Relaxed structures: Pnma TiB(001) on Im-3m W(100)

1 cell of TiB(001) on 2 of W(100), with [010] along [001]; the film is strained by +3.7% and +3.6% in the plane and −1.3% along its normal. The learned potential PET-MAD placed the film on the substrate, for up to three pairs of terminations. DFT then relaxed up to 6 Å on each side of the interface, with the rest of the substrate held and the rest of the film rigid, and the same atoms of each slab alone.

The interface (12 B, 12 Ti and 16 W atoms), relaxed in r2SCAN+rVV10:
40
Lattice="3.1589 0 0 0 6.3177 0 0 0 38.4" pbc="T T F"
W 1.586 1.579 6.791
W 1.586 4.738 6.791
W 0.002 0.001 8.186
W 0.002 3.159 8.186
W 1.58 1.579 9.836
W 1.58 4.738 9.836
W 0 0 11.38
W 0 3.159 11.38
W 1.579 1.58 12.977
W 1.579 4.735 12.976
W 3.158 6.312 14.512
W 3.158 3.17 14.563
W 1.578 1.628 16.102
W 1.578 4.68 16.156
W 3.157 0.047 17.495
W 3.157 3.122 18.069
B 1.577 1.386 18.507
Ti 1.577 5.373 19.411
B 3.156 1.072 19.475
Ti 1.577 2.392 20.569
B 3.156 4.162 20.671
B 1.576 4.534 21.583
Ti 3.156 0.076 21.672
Ti 3.156 3.21 22.823
B 1.576 1.379 22.9
B 3.156 1.006 23.829
Ti 1.576 5.484 23.894
Ti 1.576 2.326 25.061
B 3.156 4.169 25.147
Ti 3.155 0.057 26.146
B 1.576 4.532 26.06
Ti 3.155 3.226 27.291
B 1.575 1.386 27.378
B 3.155 1.015 28.285
Ti 1.575 5.518 28.415
Ti 1.576 2.319 29.562
B 3.154 4.193 29.608
Ti 3.153 0.038 30.621
B 1.574 4.534 30.553
Ti 3.155 3.276 31.641

The strained slab of Pnma TiB(001) alone (12 B and 12 Ti atoms), relaxed in r2SCAN+rVV10:
24
Lattice="3.1589 0 0 0 6.3177 0 0 0 25.92" pbc="T T F"
B 1.573 0.966 6.688
B 3.153 0.832 7
Ti 1.573 5.203 7.144
Ti 1.573 2.451 8.274
B 3.153 4.176 8.475
Ti 3.153 0.078 9.305
B 1.573 4.561 9.325
Ti 3.153 3.189 10.547
B 1.573 1.371 10.58
B 3.153 0.992 11.508
Ti 1.573 5.488 11.6
Ti 1.574 2.318 12.755
B 3.153 4.161 12.841
Ti 3.152 0.048 13.839
B 1.573 4.524 13.753
Ti 3.153 3.217 14.985
B 1.572 1.378 15.072
B 3.153 1.007 15.979
Ti 1.573 5.51 16.109
Ti 1.573 2.311 17.256
B 3.152 4.184 17.302
B 1.571 4.526 18.247
Ti 3.15 0.03 18.315
Ti 3.152 3.268 19.335

The interface (12 B, 12 Ti and 16 W atoms), relaxed in r2SCAN+rVV10:
40
Lattice="3.1589 0 0 0 6.3177 0 0 0 38.4" pbc="T T F"
W 1.586 1.579 6.859
W 1.586 4.738 6.859
W 0.002 0.001 8.254
W 0.002 3.159 8.254
W 1.58 1.579 9.904
W 1.58 4.738 9.904
W 0 0 11.448
W 0 3.159 11.448
W 1.579 1.574 13.04
W 1.579 4.737 13.046
W 3.158 3.157 14.597
W 3.158 6.316 14.612
W 1.578 1.547 16.194
W 1.578 4.76 16.219
W 3.157 3.187 17.643
W 3.157 6.264 17.81
Ti 1.577 1.542 19.302
B 3.157 3.099 19.761
Ti 1.577 4.667 19.813
B 3.156 0.095 20.39
B 1.577 0.322 21.326
Ti 3.156 2.153 21.629
Ti 3.156 5.246 22.502
B 1.577 3.45 22.854
Ti 1.577 1.214 23.734
B 3.156 3.133 23.725
Ti 1.577 4.438 24.908
B 3.156 6.281 24.994
B 1.576 0.326 25.907
Ti 3.156 2.168 25.993
Ti 3.156 5.344 27.133
B 1.575 3.482 27.225
B 3.156 3.129 28.137
Ti 1.577 1.308 28.266
Ti 1.576 4.47 29.339
B 3.154 0.004 29.522
B 1.574 0.328 30.381
Ti 3.156 2.223 30.604
B 1.576 3.654 31.407
Ti 3.154 5.212 31.566

The strained slab of Pnma TiB(001) alone (12 B and 12 Ti atoms), relaxed in r2SCAN+rVV10:
24
Lattice="3.1589 0 0 0 6.3177 0 0 0 25.6" pbc="T T F"
Ti 1.574 1.349 6.673
B 3.153 2.889 6.872
Ti 1.574 4.344 7.626
B 3.153 6.255 7.871
B 1.574 0.269 8.724
Ti 3.153 2.102 8.915
Ti 3.153 5.264 9.987
B 1.574 3.451 10.106
B 3.153 3.092 11.043
Ti 1.574 1.221 11.095
Ti 1.574 4.398 12.258
B 3.154 6.241 12.344
B 1.573 0.287 13.257
Ti 3.153 2.129 13.343
Ti 3.153 5.305 14.484
B 1.573 3.442 14.575
B 3.153 3.09 15.487
Ti 1.574 1.269 15.616
Ti 1.573 4.431 16.689
B 3.152 6.283 16.873
B 1.572 0.288 17.731
Ti 3.154 2.183 17.954
B 1.573 3.614 18.757
Ti 3.152 5.173 18.916
